Relaxed structures: P-3m1 BaMg2Sb2(0001) on P3221 SiO2(10-11)

5 cells of BaMg2Sb2(0001) on 3 of SiO2(10-11), with [11-20] along [1-210]; the film is strained by +2.1% and −0.8% in the plane and −0.3% along its normal. The learned potential PET-MAD placed the film on the substrate, for up to three pairs of terminations. DFT then relaxed up to 6 Å on each side of the interface, with the rest of the substrate held and the rest of the film rigid, and the same atoms of each slab alone.

The interface (15 Ba, 30 Mg, 108 O, 30 Sb and 54 Si atoms), relaxed in r2SCAN+rVV10:
237
Lattice="4.874 0 0 -2.437 20.5212 0 0 0 56" pbc="T T F"
O 3.217 0.142 6.852
O 0.78 6.982 6.852
O 3.217 13.823 6.852
O 3.18 5.485 6.999
O 0.743 12.325 6.999
O -1.694 19.166 6.999
Si 2.142 6.693 7.463
Si -0.295 13.533 7.463
Si 2.142 20.373 7.463
O 1.702 3.316 7.584
O -0.735 10.157 7.584
O 1.702 16.997 7.584
Si 2.88 4.304 8.042
Si 0.443 11.144 8.042
Si -1.994 17.985 8.042
O 0.51 1.047 8.197
O 2.947 7.887 8.197
O 0.51 14.728 8.197
Si 0.67 2.579 8.59
O 4.133 3.442 8.607
Si 3.107 9.419 8.59
O 1.696 10.282 8.607
Si 0.67 16.259 8.59
O -0.741 17.123 8.607
O 1.983 5.482 9.041
O -0.454 12.323 9.041
O 1.983 19.163 9.041
O 1.455 2.608 10.039
O -0.982 9.449 10.039
O 1.455 16.289 10.039
O 3.413 0.697 10.41
Si 1.172 5.924 10.431
O 0.976 7.538 10.41
Si -1.265 12.764 10.431
O -1.461 14.378 10.41
Si 1.172 19.605 10.431
O -0.284 5.261 10.633
O 2.153 12.101 10.633
O -0.284 18.941 10.633
Si 2.519 1.904 11.049
Si 0.082 8.745 11.049
Si 2.519 15.585 11.049
O 3.544 3.045 11.628
O 2.13 5.372 11.607
O 1.107 9.886 11.628
O -0.307 12.213 11.607
O -1.33 16.726 11.628
O 2.13 19.053 11.607
Si 3.569 4.657 11.755
Si 1.132 11.497 11.755
Si -1.305 18.338 11.755
O 1.675 1.264 12.265
O -0.762 8.105 12.265
O 1.675 14.945 12.265
O 4.112 5.041 13.223
O 1.675 11.881 13.223
O -0.762 18.721 13.223
Si 1.132 1.648 13.733
Si 3.569 8.488 13.733
Si 1.132 15.329 13.733
O 4.529 1.033 13.928
O 1.107 3.26 13.86
O 2.092 7.874 13.928
O 3.544 10.1 13.86
O -0.345 14.714 13.928
O 1.107 16.941 13.86
Si 0.173 4.455 14.405
Si 2.61 11.295 14.405
Si 0.173 18.136 14.405
O 2.092 1.036 14.882
O 1.107 5.65 14.95
O -0.345 7.877 14.882
O -1.33 12.49 14.95
O 2.092 14.717 14.882
O 1.107 19.331 14.95
Si 3.569 0.421 15.076
Si 1.132 7.262 15.076
Si -1.305 14.102 15.076
O 4.112 3.869 15.586
O 1.675 10.709 15.586
O -0.762 17.55 15.586
O 4.112 0.805 16.545
O 1.675 7.645 16.545
O -0.762 14.486 16.545
Si 3.569 4.253 17.055
Si 1.132 11.093 17.055
Si -1.305 17.933 17.055
O 2.092 3.638 17.25
O 3.544 5.864 17.181
O -0.345 10.478 17.25
O 1.107 12.705 17.181
O 2.092 17.319 17.25
O -1.33 19.545 17.181
Si 0.173 0.219 17.726
Si 2.61 7.06 17.726
Si 0.173 13.9 17.726
O -0.345 3.641 18.203
O 2.092 10.481 18.203
O -0.345 17.322 18.203
O 1.107 1.414 18.271
O 3.544 8.255 18.271
O 1.107 15.095 18.271
Si 1.132 3.026 18.398
Si 3.569 9.866 18.398
Si 1.132 16.707 18.398
O 1.675 6.474 18.908
O -0.762 13.314 18.908
O 1.675 20.154 18.908
O 1.675 3.41 19.866
O -0.762 10.25 19.866
O 1.675 17.091 19.866
O -0.543 6.063 20.245
Si 0.929 6.74 20.31
Si -1.33 13.661 20.368
Si 1.143 20.501 20.387
O 2.065 13.02 20.454
O -1.375 15.268 20.546
O -0.325 19.851 20.481
O 3.444 1.565 20.629
O 0.825 8.323 20.655
Si 2.482 2.77 21.105
Si 2.634 16.531 21.053
Si 0.05 9.643 21.151
O 1.892 6.054 21.405
Si 3.418 5.548 21.498
O -0.358 13.014 21.495
O 2.136 19.883 21.52
O 3.456 3.936 21.623
O 1.105 10.797 21.582
Si 1.138 12.415 21.631
O -1.245 17.69 21.573
Si -1.236 19.3 21.684
O 1.389 2.264 22.195
O 1.758 16.09 22.33
O -0.826 9.298 22.495
O 4.123 6.149 22.78
O 1.809 12.873 23.016
O -0.578 19.757 23.088
Si 0.777 2.72 23.627
O 0.978 4.299 23.795
O 4.083 2.372 23.881
Si 1.494 16.441 23.881
Si -0.016 5.582 24.108
Si -1.072 9.564 24.083
O 1.183 18.026 24.065
O 0.267 15.458 24.237
O 3.387 11.121 24.254
O 0.986 6.835 24.357
Si 2.405 12.406 24.431
Si 0.297 19.339 24.386
O 1.601 1.762 24.723
O 2.741 8.596 24.795
O 3.717 0.092 24.858
O 2.746 16.151 24.861
O 0.303 9.377 25.013
Si 3.219 1.722 25.108
O -1.545 13.624 25.056
O 3.789 5.239 25.188
Si -0.922 15.133 25.281
Si 1.313 8.029 25.354
O 1.267 12.265 25.537
O -0.668 19.127 25.637
Mg 0.496 0.046 26.194
Mg 0.425 10.823 26.559
Mg 3.269 5.337 26.943
Mg 2.21 13.411 26.994
Mg -0.104 18.083 27.261
Sb 3.481 2.418 27.514
Sb 0.896 6.983 27.692
Sb -0.074 15.167 27.652
Sb 2.875 10.963 28.135
Sb 2.39 19.027 28.377
Ba 0.559 4.056 29.893
Ba 2.569 0.053 30.126
Ba 3.005 8.236 30.068
Ba 0.341 12.298 30.161
Ba 2.652 16.361 30.186
Sb 0.332 1.362 32.279
Sb 2.769 5.466 32.279
Sb 0.332 9.571 32.279
Sb 2.769 13.675 32.279
Sb 0.332 17.779 32.279
Mg 2.769 2.715 33.152
Mg 0.332 6.819 33.152
Mg 2.769 10.924 33.152
Mg 0.332 15.028 33.152
Mg -2.105 19.132 33.152
Mg 0.333 1.376 35.172
Mg 2.77 5.481 35.172
Mg 0.333 9.585 35.172
Mg 2.77 13.689 35.172
Mg 0.333 17.793 35.172
Sb 2.767 2.731 36.044
Sb 0.33 6.836 36.044
Sb 2.767 10.94 36.044
Sb 0.33 15.044 36.044
Sb -2.107 19.148 36.044
Ba 0.332 4.098 38.223
Ba 2.769 8.202 38.223
Ba 0.332 12.306 38.223
Ba 2.769 16.411 38.223
Ba 0.332 20.515 38.223
Sb 0.332 1.362 40.402
Sb 2.769 5.466 40.402
Sb 0.332 9.571 40.402
Sb 2.769 13.675 40.402
Sb 0.332 17.779 40.402
Mg 2.769 2.715 41.275
Mg 0.332 6.819 41.275
Mg 2.769 10.924 41.275
Mg 0.332 15.028 41.275
Mg -2.105 19.132 41.275
Mg 0.333 1.376 43.294
Mg 2.77 5.481 43.294
Mg 0.333 9.585 43.294
Mg 2.77 13.689 43.294
Mg 0.333 17.793 43.294
Sb 2.767 2.731 44.166
Sb 0.33 6.836 44.166
Sb 2.767 10.94 44.166
Sb 0.33 15.044 44.166
Sb -2.107 19.148 44.166
Ba 0.332 4.084 46.337
Ba 2.769 8.189 46.337
Ba 0.332 12.293 46.337
Ba 2.769 16.397 46.337
Ba 0.332 20.501 46.337
Sb 0.329 1.346 48.633
Sb 2.766 5.45 48.633
Sb 0.329 9.554 48.633
Sb 2.766 13.658 48.633
Sb 0.329 17.763 48.633
Mg 2.764 2.696 49.149
Mg 0.327 6.8 49.149
Mg 2.764 10.904 49.149
Mg 0.327 15.009 49.149
Mg -2.11 19.113 49.149

The strained slab of P-3m1 BaMg2Sb2(0001) alone (15 Ba, 30 Mg and 30 Sb atoms), relaxed in r2SCAN+rVV10:
75
Lattice="4.874 0 0 -2.437 20.5212 0 0 0 35.84" pbc="T T F"
Mg 0.317 1.43 6.992
Mg 2.755 5.534 6.995
Mg 0.319 9.64 6.992
Mg 2.755 13.743 6.991
Mg 0.319 17.847 6.994
Sb 2.756 2.778 7.516
Sb 0.318 6.883 7.517
Sb 2.756 10.985 7.515
Sb 0.321 15.09 7.516
Sb -2.118 19.195 7.518
Ba 2.757 0.041 9.809
Ba 0.321 4.144 9.811
Ba 2.758 8.25 9.808
Ba 0.321 12.352 9.81
Ba 2.757 16.457 9.81
Sb 0.322 1.388 11.979
Sb 2.759 5.492 11.979
Sb 0.322 9.597 11.979
Sb 2.759 13.701 11.979
Sb 0.322 17.805 11.979
Mg 2.758 2.741 12.852
Mg 0.321 6.845 12.852
Mg 2.758 10.95 12.852
Mg 0.321 15.054 12.852
Mg -2.116 19.158 12.852
Mg 0.323 1.403 14.871
Mg 2.76 5.507 14.871
Mg 0.323 9.611 14.871
Mg 2.76 13.715 14.871
Mg 0.323 17.82 14.871
Sb 2.757 2.757 15.743
Sb 0.32 6.862 15.743
Sb 2.757 10.966 15.743
Sb 0.32 15.07 15.743
Sb -2.117 19.174 15.743
Ba 2.758 0.02 17.923
Ba 0.321 4.124 17.923
Ba 2.758 8.228 17.923
Ba 0.321 12.332 17.923
Ba 2.758 16.437 17.923
Sb 0.322 1.388 20.101
Sb 2.759 5.492 20.101
Sb 0.322 9.597 20.101
Sb 2.759 13.701 20.101
Sb 0.322 17.805 20.101
Mg 2.758 2.741 20.974
Mg 0.321 6.845 20.974
Mg 2.758 10.95 20.974
Mg 0.321 15.054 20.974
Mg -2.116 19.158 20.974
Mg 0.323 1.403 22.994
Mg 2.76 5.507 22.994
Mg 0.323 9.611 22.994
Mg 2.76 13.715 22.994
Mg 0.323 17.82 22.994
Sb 2.757 2.757 23.866
Sb 0.32 6.862 23.866
Sb 2.757 10.966 23.866
Sb 0.32 15.07 23.866
Sb -2.117 19.174 23.866
Ba 2.759 0.006 26.037
Ba 0.322 4.11 26.037
Ba 2.759 8.215 26.037
Ba 0.322 12.319 26.037
Ba 2.759 16.423 26.037
Sb 0.319 1.372 28.333
Sb 2.756 5.476 28.333
Sb 0.319 9.58 28.333
Sb 2.756 13.684 28.333
Sb 0.319 17.789 28.333
Mg 2.753 2.722 28.849
Mg 0.316 6.826 28.849
Mg 2.753 10.93 28.849
Mg 0.316 15.035 28.849
Mg -2.121 19.139 28.849

The interface (15 Ba, 30 Mg, 108 O, 30 Sb and 54 Si atoms), relaxed in r2SCAN+rVV10:
237
Lattice="4.874 0 0 -2.437 20.5212 0 0 0 57.6" pbc="T T F"
O 4.256 2.595 6.874
O 1.819 9.436 6.874
O -0.618 16.276 6.874
Si 3.633 3.105 8.167
Si 1.196 9.945 8.167
Si -1.241 16.786 8.167
O 3.651 4.836 8.366
O 1.214 11.677 8.366
O -1.223 18.517 8.366
O 2.072 2.795 8.554
O -0.365 9.635 8.554
O 2.072 16.476 8.554
Si 3.029 5.871 9.329
Si 0.592 12.712 9.329
Si -1.845 19.552 9.329
O 1.151 0.482 9.425
O 3.588 7.322 9.425
O 1.151 14.162 9.425
Si 1.095 2.146 9.616
O 4.458 2.668 9.563
Si 3.532 8.986 9.616
O 2.021 9.509 9.563
Si 1.095 15.826 9.616
O -0.416 16.349 9.563
O 1.733 5.514 10.172
O -0.704 12.354 10.172
O 1.733 19.195 10.172
O 1.631 2.411 11.123
O -0.806 9.251 11.123
O 1.631 16.092 11.123
Si 1.123 5.906 11.646
Si -1.314 12.747 11.646
Si 1.123 19.587 11.646
O 3.544 0.659 11.749
O -0.387 5.304 11.741
O 1.107 7.499 11.749
O 2.05 12.145 11.741
O -1.33 14.34 11.749
O -0.387 18.985 11.741
Si 2.595 1.862 12.275
Si 0.158 8.702 12.275
Si 2.595 15.543 12.275
O 3.544 3.045 12.82
O 2.075 5.252 12.761
O 1.107 9.886 12.82
O -0.362 12.092 12.761
O -1.33 16.726 12.82
O 2.075 18.933 12.761
Si 3.569 4.657 12.947
Si 1.132 11.497 12.947
Si -1.305 18.338 12.947
O 1.675 1.264 13.457
O -0.762 8.105 13.457
O 1.675 14.945 13.457
O 4.112 5.041 14.415
O 1.675 11.881 14.415
O -0.762 18.721 14.415
Si 1.132 1.648 14.925
Si 3.569 8.488 14.925
Si 1.132 15.329 14.925
O 4.529 1.033 15.12
O 1.107 3.26 15.052
O 2.092 7.874 15.12
O 3.544 10.1 15.052
O -0.345 14.714 15.12
O 1.107 16.941 15.052
Si 0.173 4.455 15.597
Si 2.61 11.295 15.597
Si 0.173 18.136 15.597
O 2.092 1.036 16.073
O 1.107 5.65 16.142
O -0.345 7.877 16.073
O -1.33 12.49 16.142
O 2.092 14.717 16.073
O 1.107 19.331 16.142
Si 3.569 0.421 16.268
Si 1.132 7.262 16.268
Si -1.305 14.102 16.268
O 4.112 3.869 16.778
O 1.675 10.709 16.778
O -0.762 17.55 16.778
O 4.112 0.805 17.736
O 1.675 7.645 17.736
O -0.762 14.486 17.736
Si 3.569 4.253 18.247
Si 1.132 11.093 18.247
Si -1.305 17.933 18.247
O 2.092 3.638 18.442
O 3.544 5.864 18.373
O -0.345 10.478 18.442
O 1.107 12.705 18.373
O 2.092 17.319 18.442
O -1.33 19.545 18.373
Si 0.173 0.219 18.918
Si 2.61 7.06 18.918
Si 0.173 13.9 18.918
O -0.345 3.641 19.395
O 2.092 10.481 19.395
O -0.345 17.322 19.395
O 1.107 1.414 19.463
O 3.544 8.255 19.463
O 1.107 15.095 19.463
Si 1.132 3.026 19.59
Si 3.569 9.866 19.59
Si 1.132 16.707 19.59
O 1.675 6.474 20.1
O -0.762 13.314 20.1
O 1.675 20.154 20.1
O 1.675 3.41 21.058
O -0.762 10.25 21.058
O 1.675 17.091 21.058
O 1.891 13.132 21.545
Si -1.474 13.727 21.477
Si 3.717 0.116 21.621
Si 1.154 6.859 21.57
O 1.213 8.498 21.575
O 3.682 1.732 21.718
O -0.355 6.353 21.754
O -1.409 15.276 21.78
O -0.206 20.182 21.998
Si 2.663 2.895 22.25
Si 0.215 9.584 22.167
Si 2.753 16.702 22.178
O -0.992 17.805 22.304
O 3.595 4.111 22.729
O 2.103 6.285 22.718
O 1.094 10.872 22.666
O 2.242 19.9 22.689
Si 1.059 12.439 22.755
O -0.581 12.995 22.835
Si 3.601 5.714 22.95
Si -1.154 19.303 22.941
O -0.67 8.965 23.334
O 1.717 2.368 23.452
O 1.948 16.585 23.539
O 1.847 12.936 24.079
O -0.725 6.118 24.378
Si -1.497 12.604 24.49
O -0.881 19.143 24.512
O -1.093 11.111 24.654
O -0.1 15.737 24.747
Si 3.666 9.448 24.782
Si 1.084 2.808 24.885
O 2.122 9.097 24.911
O 4.455 2.24 25.048
Si 1.322 16.475 24.998
O 1.119 4.39 25.094
O 1.076 20.419 25.524
O -0.985 13.538 25.634
Si 0.133 5.611 25.727
O 1.026 17.827 25.834
O 1.257 6.828 25.873
O 2.379 15.653 25.915
Si 0.042 19.218 25.884
O 1.974 2.024 26.022
O -0.253 8.99 25.961
Si -0.954 15.154 26.014
Si 3.545 1.416 26.105
Si 1.279 8.403 26.173
O -0.166 15.433 27.349
O 1.933 8.884 27.517
O 3.774 1.502 27.663
Mg 3.768 5.416 28.046
Mg 1.064 17.148 27.999
Mg 1.813 1.627 28.14
Sb -1.086 19.134 28.165
Mg 2.233 10.367 28.599
Mg -0.179 14.27 28.997
Sb 1.362 6.203 29.417
Sb -0.198 11.412 29.551
Sb 0.325 3.474 29.719
Sb 2.239 15.48 29.94
Ba -0.01 0.525 31.6
Ba -0.094 8.526 31.698
Ba 2.313 12.672 31.802
Ba -0.12 16.797 31.88
Ba 2.668 4.444 31.951
Sb 2.409 1.74 33.979
Sb -0.028 5.845 33.979
Sb 2.409 9.949 33.979
Sb -0.028 14.053 33.979
Sb 2.409 18.157 33.979
Mg -0.028 3.093 34.852
Mg 2.409 7.198 34.852
Mg -0.028 11.302 34.852
Mg 2.409 15.406 34.852
Mg -0.028 19.51 34.852
Mg 2.41 1.755 36.871
Mg -0.027 5.859 36.871
Mg 2.41 9.963 36.871
Mg -0.027 14.067 36.871
Mg 2.41 18.172 36.871
Sb -0.03 3.11 37.743
Sb 2.407 7.214 37.743
Sb -0.03 11.318 37.743
Sb 2.407 15.422 37.743
Sb -0.03 19.526 37.743
Ba -0.028 0.372 39.923
Ba 2.409 4.476 39.923
Ba -0.028 8.58 39.923
Ba 2.409 12.685 39.923
Ba -0.028 16.789 39.923
Sb 2.409 1.74 42.101
Sb -0.028 5.845 42.101
Sb 2.409 9.949 42.101
Sb -0.028 14.053 42.101
Sb 2.409 18.157 42.101
Mg -0.028 3.093 42.974
Mg 2.409 7.198 42.974
Mg -0.028 11.302 42.974
Mg 2.409 15.406 42.974
Mg -0.028 19.51 42.974
Mg 2.41 1.755 44.994
Mg -0.027 5.859 44.994
Mg 2.41 9.963 44.994
Mg -0.027 14.067 44.994
Mg 2.41 18.172 44.994
Sb -0.03 3.11 45.866
Sb 2.407 7.214 45.866
Sb -0.03 11.318 45.866
Sb 2.407 15.422 45.866
Sb -0.03 19.526 45.866
Ba -0.028 0.358 48.037
Ba 2.409 4.463 48.037
Ba -0.028 8.567 48.037
Ba 2.409 12.671 48.037
Ba -0.028 16.775 48.037
Sb 2.406 1.724 50.333
Sb -0.031 5.828 50.333
Sb 2.406 9.932 50.333
Sb -0.031 14.037 50.333
Sb 2.406 18.141 50.333
Mg -0.033 3.074 50.849
Mg 2.404 7.178 50.849
Mg -0.033 11.283 50.849
Mg 2.404 15.387 50.849
Mg -0.033 19.491 50.849
